Relaxed point defects in BeZnSi2As4 (I-4)

Each is one defect in a periodic cell, named by the atoms that it adds and removes. Nearby atoms may have rearranged, and its site needn't be the most stable one. Unless it was free, the lattice is the bulk crystal's, which may come from another functional.

Ga in place of one Si atom (As24Be6GaSi11Zn6, charge +1), loosely relaxed in r2SCAN:
48
Lattice="2.7319 -8.1958 -5.4053 2.7319 8.1958 -5.4053 8.1958 -2.7319 5.4053" pbc="T T T"
Zn 5.554 -2.771 -8.161
Si 8.133 -0.096 -8.215
As 4.555 -0.914 -6.974
As 6.49 1.029 -6.97
As 9.434 -1.384 -6.755
As 4.008 4.037 -6.741
As 6.916 -4.039 -6.622
Si 5.472 -5.479 -5.417
Be 8.235 -2.711 -5.352
Be 2.745 2.767 -5.34
Ga 5.478 0.026 -4.937
As 12.239 -1.365 -4.271
As 4.093 6.823 -4.261
As 6.817 -6.913 -4.108
As 4.154 -4.032 -4.099
As 9.605 -3.997 -4.089
As 9.51 1.38 -4.095
As 6.773 4.02 -4.113
As 6.969 -1.513 -3.95
As 3.996 1.551 -3.94
Zn 2.645 -5.44 -2.836
Zn 8.193 -5.436 -2.755
Si 10.989 -2.614 -2.743
Si 10.902 2.705 -2.704
Zn 8.165 5.457 -2.731
Si 5.513 -2.75 -2.646
Zn 2.71 -0.004 -2.636
Zn 8.239 -0.024 -2.568
Si 5.443 2.769 -2.607
As 9.609 -6.802 -1.36
As 6.768 -4.167 -1.269
As 4.197 -1.364 -1.302
As 1.267 1.356 -1.273
As 9.599 4.103 -1.329
As 9.702 -1.37 -1.209
As 6.762 1.369 -1.248
Si 8.118 -8.16 -0.108
Si 2.741 -2.773 -0.101
Si 8.215 -2.751 0.008
Be 5.473 -0.01 0.026
Si 8.202 2.749 0.021
Be 10.886 5.451 -0.039
Be 10.745 -5.718 0.22
Be 5.548 -5.335 0.189
As 9.575 -4.17 1.33
As 6.833 -1.321 1.294
As 9.565 1.319 1.317
Si 8.203 -0.011 2.701

Ga in place of one Si atom (As48Be12GaSi23Zn12, charge -1), relaxed in r2SCAN:
96
Lattice="-8.1958 -8.1958 -5.4053 8.1958 -8.1958 -5.4053 5.4639 -5.4639 10.8106" pbc="T T T"
Be 0.006 -16.381 -10.801
Zn 0.03 -13.663 -8.108
As 1.478 -14.979 -6.725
As -1.433 -12.315 -6.706
As 4.044 -12.293 -6.705
Be 2.744 -13.653 -5.425
Be -2.737 -13.649 -5.386
Si -5.475 -10.912 -5.393
Si -0.001 -10.942 -5.409
Si 5.469 -10.92 -5.416
Be 2.722 -8.207 -5.406
As 4.082 -14.954 -4.105
As -1.412 -14.91 -4.088
As 1.376 -12.37 -4.109
As 6.844 -12.368 -4.127
As -6.839 -9.472 -4.093
As -1.374 -9.494 -4.116
As 4.076 -9.494 -4.122
As -4.067 -6.902 -4.131
As 1.377 -6.9 -4.106
As 6.84 -6.906 -4.091
Zn 2.733 -16.417 -2.701
Si -0.032 -13.652 -2.708
Si 5.465 -13.657 -2.711
Zn -2.73 -10.923 -2.694
Zn 2.734 -10.934 -2.709
Zn 8.17 -10.917 -2.705
Si -5.453 -8.16 -2.7
Si -0.001 -8.202 -2.705
Si 5.459 -8.229 -2.701
Zn -2.728 -5.465 -2.709
Zn 2.742 -5.467 -2.697
As 4.175 -17.751 -1.278
As 1.282 -15.041 -1.313
As 6.764 -15.028 -1.297
As -1.292 -12.267 -1.276
As 4.155 -12.297 -1.294
As -4.17 -9.567 -1.297
As 1.3 -9.574 -1.294
As 6.717 -9.608 -1.317
As -1.297 -6.824 -1.299
As 4.173 -6.825 -1.297
As 1.303 -4.103 -1.296
Be 5.472 -16.384 -0.001
Si -2.721 -13.66 0.007
Si 2.716 -13.674 -0.019
Si 8.197 -13.648 -0.004
Be 0 -10.916 0.015
Be 5.454 -10.932 -0.019
Be 10.935 -10.935 0.019
Si -2.741 -8.194 -0.002
Si 2.739 -8.196 -0.004
Ga 8.198 -8.197 -0.002
Be 0.004 -5.467 -0.009
As 1.356 -17.69 1.293
As 6.827 -17.674 1.287
As 4.102 -15.094 1.29
As 9.572 -15.086 1.301
As -4.092 -12.228 1.303
As 1.362 -12.221 1.297
As 6.827 -12.214 1.296
As 9.612 -9.673 1.319
As -1.355 -9.615 1.305
As 4.119 -9.625 1.3
As 1.362 -6.757 1.295
As 4.1 -4.15 1.297
Si 2.737 -16.401 2.699
Si 8.198 -16.387 2.704
Zn 0.009 -13.658 2.702
Zn 5.473 -13.66 2.684
Zn 10.932 -13.651 2.709
Si -2.725 -10.921 2.708
Si 2.743 -10.923 2.698
Si 8.233 -10.934 2.698
Zn 0.007 -8.187 2.707
Zn 5.471 -8.167 2.706
Si 2.732 -5.456 2.706
As 1.437 -15.021 4.106
As 6.885 -15.02 4.106
As -1.427 -12.303 4.11
As 4.043 -12.305 4.098
As 9.488 -12.32 4.131
As 6.906 -9.558 4.094
As 1.442 -9.547 4.108
As 4.023 -6.834 4.125
As 1.433 -4.076 4.105
Be 2.744 -13.659 5.388
Si 0.008 -10.924 5.4
Si 5.474 -10.927 5.393
Si 10.932 -10.942 5.415
Be 2.731 -8.189 5.415
Be 8.197 -8.203 5.395
As 4.096 -9.491 6.699
As 6.853 -6.905 6.702
Si 5.468 -8.192 8.108
As 4.178 -6.808 9.516
